Relaxed structures: Pm-3m Ni3Ge(100) on P42/mnm MoO2(001)

2 cells of Ni3Ge(100) on 1 of MoO2(001), with [01-1] along [100]; the film is strained by −1.4% and −1.4% in the plane and +1.5% along its normal. The learned potential PET-MAD placed the film on the substrate, for up to three pairs of terminations. DFT then relaxed up to 6 Å on each side of the interface, with the rest of the substrate held and the rest of the film rigid, and the same atoms of each slab alone.

The interface (8 Ge, 9 Mo, 24 Ni and 18 O atoms), relaxed in r2SCAN+rVV10:
59
Lattice="4.912 0 0 0 4.912 0 0 0 38.4" pbc="T T F"
O 1.306 1.305 6.636
O 3.607 3.607 6.629
Mo 4.91 4.91 6.881
O 3.824 1.087 8.036
Mo 2.455 2.452 7.989
O 1.086 3.823 8.032
O 1.378 1.375 9.319
O 3.535 3.534 9.318
Mo 0 4.91 9.325
Mo 2.457 2.454 10.552
O 3.851 1.058 10.732
O 1.057 3.852 10.73
Mo 0 0 12.139
O 1.382 1.382 12.139
O 3.53 3.53 12.139
O 3.824 1.09 13.434
O 1.089 3.824 13.435
Mo 2.456 2.457 13.55
Mo 0 0 14.675
O 1.363 1.364 14.803
O 3.549 3.55 14.803
O 3.867 1.045 16.145
Mo 2.456 2.457 16.084
O 1.045 3.868 16.146
O 1.383 1.385 17.411
O 3.528 3.53 17.412
Mo 4.911 0.001 17.539
Ni 1.293 1.292 19.281
Ni 3.621 3.621 19.282
Ni 3.719 1.195 19.42
Ni 1.195 3.718 19.419
Ni 0.001 0 21.135
Ge 2.457 0 21.097
Ge 0.001 2.457 21.097
Ni 2.457 2.456 21.172
Ni 1.229 1.228 22.913
Ni 3.692 1.221 22.921
Ni 1.222 3.691 22.921
Ni 3.685 3.684 22.913
Ni 0.001 0 24.702
Ge 2.457 0 24.702
Ge 0.001 2.456 24.702
Ni 2.457 2.456 24.702
Ni 1.229 1.228 26.489
Ni 3.685 1.228 26.489
Ni 1.229 3.684 26.489
Ni 3.685 3.684 26.489
Ni 0 0.001 28.269
Ge 2.457 0 28.252
Ge 0.001 2.456 28.252
Ni 2.456 2.457 28.269
Ni 3.685 1.23 30.05
Ni 1.229 3.686 30.05
Ni 1.229 1.229 30.051
Ni 3.685 3.685 30.051
Ni 0.003 0.002 31.798
Ge 2.459 0.001 31.789
Ge 0.004 2.457 31.789
Ni 2.459 2.458 31.798

The strained slab of Pm-3m Ni3Ge(100) alone (8 Ge and 24 Ni atoms), relaxed in r2SCAN+rVV10:
32
Lattice="4.912 0 0 0 4.912 0 0 0 25.6" pbc="T T F"
Ni 1.529 0.93 6.553
Ni 3.984 1.532 6.552
Ni 0.929 3.386 6.553
Ni 3.383 3.989 6.551
Ni 0 0 8.289
Ni 2.458 2.457 8.289
Ge 2.456 0 8.438
Ge 0.003 2.455 8.438
Ni 1.227 1.23 10.145
Ni 3.683 1.225 10.144
Ni 1.231 3.687 10.145
Ni 3.688 3.681 10.144
Ge 0.001 2.455 11.936
Ni 2.457 2.455 11.936
Ni 0.001 4.911 11.936
Ge 2.457 4.911 11.936
Ni 1.229 1.227 13.723
Ni 3.685 1.227 13.723
Ni 1.229 3.683 13.723
Ni 3.685 3.683 13.723
Ni 0 0 15.503
Ge 0.002 2.455 15.486
Ni 2.456 2.456 15.503
Ge 2.458 4.911 15.486
Ni 1.23 1.227 17.285
Ni 3.686 1.229 17.284
Ni 1.23 3.685 17.284
Ni 3.686 3.683 17.285
Ni 0.004 0 19.032
Ge 2.46 0 19.023
Ge 0.004 2.456 19.023
Ni 2.459 2.456 19.032

The interface (8 Ge, 9 Mo, 24 Ni and 18 O atoms), relaxed in r2SCAN+rVV10:
59
Lattice="4.912 0 0 0 4.912 0 0 0 38.4" pbc="T T F"
O 1.306 1.305 6.595
O 3.607 3.607 6.588
Mo 4.91 4.91 6.84
Mo 2.455 2.452 7.948
O 3.824 1.087 7.995
O 1.086 3.823 7.99
O 1.378 1.375 9.277
O 3.535 3.534 9.276
Mo 0 4.91 9.284
Mo 2.457 2.454 10.511
O 3.851 1.058 10.691
O 1.057 3.852 10.689
Mo 0 0 12.098
O 1.382 1.382 12.098
O 3.53 3.53 12.098
O 3.816 1.093 13.384
O 1.095 3.818 13.384
Mo 2.456 2.456 13.522
Mo 0.001 0 14.673
O 1.369 1.369 14.773
O 3.544 3.543 14.772
O 3.864 1.052 16.038
O 1.05 3.861 16.039
Mo 2.457 2.456 16.068
O 1.374 1.378 17.422
O 3.537 3.536 17.423
Mo 0 0 17.528
Ni 1.262 1.263 19.327
Ni 3.649 3.65 19.327
Ge 3.681 1.231 19.5
Ge 1.23 3.682 19.5
Ni 0 0 21.167
Ni 2.456 0 21.188
Ni 0 2.456 21.188
Ni 2.456 2.456 21.166
Ni 1.223 1.224 22.953
Ge 3.679 1.233 23.011
Ge 1.233 3.679 23.011
Ni 3.688 3.689 22.953
Ni 0 0 24.758
Ni 2.456 0 24.758
Ni 0 2.456 24.758
Ni 2.456 2.456 24.758
Ni 1.228 1.228 26.545
Ge 3.684 1.228 26.545
Ge 1.228 3.684 26.545
Ni 3.684 3.684 26.545
Ni 2.453 0.001 28.322
Ni 4.909 0.002 28.323
Ni 2.453 2.458 28.323
Ni 4.909 2.457 28.322
Ni 1.228 1.231 30.102
Ge 3.683 1.229 30.106
Ge 1.227 3.685 30.106
Ni 3.684 3.687 30.102
Ni 0.001 0.003 31.802
Ni 2.455 0.001 31.803
Ni 2.457 2.459 31.802
Ni 4.911 2.457 31.803

The strained slab of Pm-3m Ni3Ge(100) alone (8 Ge and 24 Ni atoms), relaxed in r2SCAN+rVV10:
32
Lattice="4.912 0 0 0 4.912 0 0 0 25.6" pbc="T T F"
Ni 1.231 1.229 6.574
Ge 3.687 1.229 6.617
Ge 1.231 3.685 6.617
Ni 3.687 3.685 6.574
Ni 0.003 0.001 8.353
Ni 2.459 0.001 8.353
Ni 0.003 2.457 8.353
Ni 2.459 2.457 8.353
Ni 1.231 1.229 10.135
Ni 3.687 3.685 10.135
Ge 3.687 1.228 10.168
Ge 1.231 3.684 10.168
Ni 0.003 0 11.932
Ni 2.458 0 11.932
Ni 0.003 2.456 11.932
Ni 2.458 2.456 11.932
Ni 1.23 1.228 13.719
Ge 3.686 1.228 13.719
Ge 1.23 3.684 13.719
Ni 3.686 3.684 13.719
Ni 0 0.002 15.497
Ni 2.456 0.001 15.495
Ni 0 2.457 15.495
Ni 2.456 2.458 15.497
Ni 1.231 1.231 17.275
Ge 3.686 1.229 17.28
Ge 1.23 3.685 17.28
Ni 3.687 3.687 17.275
Ni 0.004 0.003 18.976
Ni 2.458 0.001 18.977
Ni 0.002 2.457 18.977
Ni 2.46 2.459 18.976
